Relaxed surfaces of V3SiC (Cmcm)

Miller indices refer to the conventional cell with roughly a = 3.1 Å, b = 9.7 Å, c = 7.7 Å. A slab's termination, or an adsorbate's site, needn't be the most stable one. Unless it was free, the lattice is the bulk crystal's, which may come from another functional.

A (130) slab (10 C, 10 Si and 30 V atoms), relaxed in r2SCAN:
50
Lattice="6.6609 0 0 0 7.7576 0 0 0 24.4856" pbc="T T F"
Si 1.82 5.818 7.214
C 4.565 0.056 7.712
C 4.565 3.823 7.712
V 6.518 4.296 7.771
V 4.288 5.818 7.8
V 6.518 7.341 7.771
Si 0.732 1.939 7.901
V 2.635 0.378 8.062
V 2.635 3.501 8.062
V 4.977 1.939 8.255
Si 6.315 5.818 9.563
V 2.112 5.818 9.718
V 4.448 4.241 9.873
V 4.448 7.395 9.873
C 2.455 0.014 10.011
C 2.455 3.865 10.011
V 0.474 0.397 10.162
V 0.474 3.481 10.162
V 2.854 1.939 10.336
Si 5.292 1.939 10.621
Si 4.268 5.818 11.739
V 0.051 5.818 11.938
V 2.357 4.251 12.007
V 2.357 7.385 12.007
C 0.393 0 12.243
C 0.393 3.879 12.243
V 5.09 0.372 12.479
V 0.735 1.939 12.547
V 5.09 3.507 12.479
Si 3.179 1.939 12.747
Si 2.155 5.818 13.864
V 4.593 5.818 14.15
V 0.312 4.276 14.324
V 0.312 7.36 14.324
C 4.992 3.893 14.475
C 4.992 7.744 14.475
V 2.999 0.363 14.613
V 2.999 3.516 14.613
V 5.335 1.939 14.768
Si 1.132 1.939 14.923
V 2.47 5.818 16.23
V 4.812 4.257 16.424
V 4.812 7.38 16.424
Si 0.054 5.818 16.585
V 0.93 0.417 16.715
V 3.159 1.939 16.685
V 0.93 3.462 16.715
C 2.882 3.935 16.774
C 2.882 7.702 16.774
Si 5.627 1.939 17.271

A (150) slab (14 C, 14 Si and 42 V atoms), relaxed in r2SCAN:
70
Lattice="7.7576 0 0 0 9.0265 0 0 0 25.2506" pbc="T T F"
Si 1.939 5.185 7.296
C 0.056 1.275 7.615
C 3.822 1.275 7.615
V 0.568 3.183 7.589
V 3.311 3.183 7.589
V 5.818 1.564 7.775
Si 5.818 6.368 8.037
V 4.29 8.412 8.152
V 7.346 8.412 8.152
V 1.939 0.975 8.262
Si 1.939 7.599 8.498
V 5.818 4.033 9.034
V 0.324 5.815 9.017
V 3.555 5.815 9.017
C 0.005 3.85 9.355
C 3.874 3.85 9.355
V 4.244 1.883 9.712
V 7.392 1.883 9.712
V 1.939 3.559 9.805
Si 5.818 9.016 9.858
Si 1.939 1.24 10.64
V 5.818 6.662 10.578
V 0.407 8.364 10.619
V 3.471 8.364 10.619
C 0.013 6.416 10.935
C 3.866 6.416 10.935
V 4.244 4.434 11.248
V 7.392 4.434 11.248
V 1.939 6.115 11.342
Si 5.818 2.526 11.485
Si 1.939 3.82 12.225
V 5.818 0.201 12.259
V 0.379 1.903 12.39
V 3.5 1.903 12.39
C 0 8.96 12.625
C 3.879 8.96 12.625
V 4.258 6.991 12.86
V 7.379 6.991 12.86
Si 5.818 5.074 13.025
V 1.939 8.693 12.992
Si 1.939 6.368 13.765
V 5.818 2.779 13.908
V 0.366 4.46 14.003
V 3.513 4.46 14.003
C 3.892 2.478 14.316
C 7.745 2.478 14.316
V 4.286 0.53 14.631
V 7.35 0.53 14.631
Si 5.818 7.654 14.61
V 1.939 2.232 14.673
V 5.818 5.335 15.445
Si 1.939 8.905 15.393
V 0.365 7.011 15.538
V 3.513 7.011 15.538
C 3.883 5.044 15.896
C 7.753 5.044 15.896
V 4.203 3.079 16.234
V 7.434 3.079 16.234
V 1.939 4.861 16.216
Si 5.818 1.295 16.752
V 5.818 7.919 16.989
V 0.411 0.482 17.099
V 3.467 0.482 17.099
Si 1.939 2.527 17.214
V 1.939 7.331 17.476
C 3.935 7.619 17.635
C 7.701 7.619 17.635
V 4.447 5.711 17.662
V 7.19 5.711 17.662
Si 5.818 3.709 17.954

A (131) slab (10 C, 10 Si and 30 V atoms), relaxed in r2SCAN with the first 20 atoms held:
50
Lattice="6.6609 0 0 2.0893 8.068 0 0 0 24.6922" pbc="T T F"
V 6.564 6.537 10.393
C 4.572 6.85 10.706
V 2.579 7.163 11.019
V 2.818 0.56 11.542
Si 5.265 0.501 11.748
V 4.475 2.943 11.671
C 2.482 2.512 11.771
Si 6.361 4.522 11.795
V 7.151 2.081 11.872
V 2.147 4.463 12
V 4.475 5.929 12.524
C 2.482 6.241 12.837
V 7.151 6.554 13.15
V 2.818 8.019 13.673
V 2.385 2.334 13.802
C 7.054 1.903 13.902
Si 4.271 3.913 13.926
Si 5.265 7.961 13.879
V 5.062 1.472 14.003
V 6.719 3.854 14.131
Si 3.023 1.78 7.358
C 6.717 3.689 7.37
V 0.608 1.846 7.507
Si 3.921 5.791 7.455
V 2.023 4.125 7.586
V 4.75 3.451 7.734
V 6.412 5.576 8.006
V 1.975 7.108 8.432
C 6.673 7.469 8.429
V 4.701 7.791 8.838
V 4.912 1.121 9.298
V 6.588 3.477 9.576
Si 0.727 1.071 9.676
V 2.597 2.69 9.715
C 4.586 3.1 9.673
Si 1.781 5.119 9.711
V 4.241 5.071 9.877
V 2.403 5.312 14.757
C 7.079 5.635 15.008
V 5.071 6.008 15.373
V 7.366 7.513 15.644
V 6.918 1.781 15.891
V 3.056 0.902 15.996
V 4.556 3.201 16.134
Si 3.135 7.488 16.126
C 5.007 1.303 16.187
Si 2.18 3.139 16.526
V 6.847 4.477 16.586
C 5.03 4.899 17.075
V 3.186 5.293 17.14
